Relaxed structures: R-3m HgIn(01-12) on F-43m AlSb(110)

3 cells of HgIn(01-12) on 2 of AlSb(110), with [20-2-1] along [001]; the film is strained by +4.5% and −3.0% in the plane and −0.8% along its normal. The learned potential PET-MAD placed the film on the substrate, for up to three pairs of terminations. DFT then relaxed up to 6 Å on each side of the interface, with the rest of the substrate held and the rest of the film rigid, and the same atoms of each slab alone.

The interface (22 Al, 15 Hg, 15 In and 22 Sb atoms), relaxed in r2SCAN+rVV10:
74
Lattice="0 6.1652 0 -8.7189 0 0 0 0 50.4" pbc="T T F"
Sb -6.543 1.735 7.24
Sb -2.184 1.735 7.24
Al -4.366 0.486 8.05
Al -0.007 0.486 8.05
Al -6.537 3.056 9.568
Al -2.177 3.056 9.568
Sb -8.717 4.606 9.707
Sb -4.357 4.606 9.707
Sb -6.538 1.57 11.821
Sb -2.178 1.57 11.821
Al -4.36 0.02 11.866
Al -0.001 0.02 11.866
Al -6.539 3.083 14.023
Al -2.18 3.083 14.023
Sb -4.359 4.624 14.023
Sb 0 4.624 14.023
Al -4.359 0 16.203
Al 0 0 16.203
Sb -6.539 1.541 16.203
Sb -2.18 1.541 16.203
Al -6.539 3.083 18.383
Al -2.18 3.083 18.383
Sb -4.359 4.624 18.383
Sb 0 4.624 18.383
Al -4.359 0 20.562
Al 0 0 20.562
Sb -6.539 1.541 20.562
Sb -2.18 1.541 20.562
Al -6.539 3.083 22.742
Al -2.18 3.083 22.742
Sb -4.359 4.624 22.742
Sb 0 4.624 22.742
Al -4.368 0.004 24.921
Sb -6.553 1.528 24.905
Sb -2.182 1.527 24.895
Al -0.006 6.152 24.931
Al -2.19 3.105 27.031
Al -6.552 3.085 27.058
Sb -4.377 4.605 27.087
Sb -0.004 4.616 27.123
Sb -2.246 1.503 29.136
Al -0.02 0.014 29.301
Sb -6.563 1.599 29.267
Al -4.453 6.106 29.287
Hg -6.235 4.588 31.035
In -2.494 2.92 31.654
Hg -3.483 5.692 31.822
Hg -8.385 2.06 31.914
In -0.315 5.144 31.874
In -5.306 1.939 32.146
Hg -5.623 0.281 34.598
Hg -2.631 2.411 34.646
Hg -8.424 4.271 34.562
In -2.63 5.496 34.622
In -8.495 1.2 34.696
In -5.52 3.493 34.707
Hg -7.826 0.589 37.472
In -2.014 1.617 37.472
Hg -4.92 2.645 37.472
In -7.826 3.672 37.472
Hg -2.014 4.7 37.472
In -4.92 5.727 37.472
In -4.296 1.767 40.228
In -1.389 3.822 40.228
In -7.202 5.878 40.228
Hg -1.421 0.763 40.299
Hg -7.234 2.818 40.299
Hg -4.327 4.873 40.299
In -6.349 1.564 42.939
In -3.443 3.619 42.939
In -0.537 5.674 42.939
Hg -3.444 0.533 43.239
Hg -0.538 2.588 43.239
Hg -6.35 4.644 43.239

The strained slab of R-3m HgIn(01-12) alone (15 Hg and 15 In atoms), relaxed in r2SCAN+rVV10:
30
Lattice="0 6.1652 0 -8.7189 0 0 0 0 25.6" pbc="T T F"
Hg -3.642 0.543 7.029
Hg -0.757 2.552 7.03
Hg -6.557 4.636 7.026
In -6.574 1.532 7.361
In -3.668 3.602 7.369
In -0.761 5.613 7.361
Hg -5.648 0.23 9.952
In -8.57 1.28 10.013
Hg -2.74 2.288 9.956
In -5.665 3.325 10.014
Hg -8.551 4.352 9.96
In -2.758 5.383 10.015
Hg -7.977 0.456 12.804
In -2.164 1.483 12.804
Hg -5.071 2.511 12.804
In -7.977 3.538 12.804
Hg -2.164 4.566 12.804
In -5.071 5.593 12.804
Hg -1.572 0.629 15.632
In -4.446 1.634 15.56
Hg -7.384 2.684 15.632
In -1.54 3.689 15.56
Hg -4.478 4.739 15.632
In -7.353 5.744 15.56
In -6.5 1.43 18.272
In -3.594 3.485 18.272
In -0.688 5.54 18.272
Hg -3.595 0.4 18.571
Hg -0.688 2.455 18.571
Hg -6.501 4.51 18.571
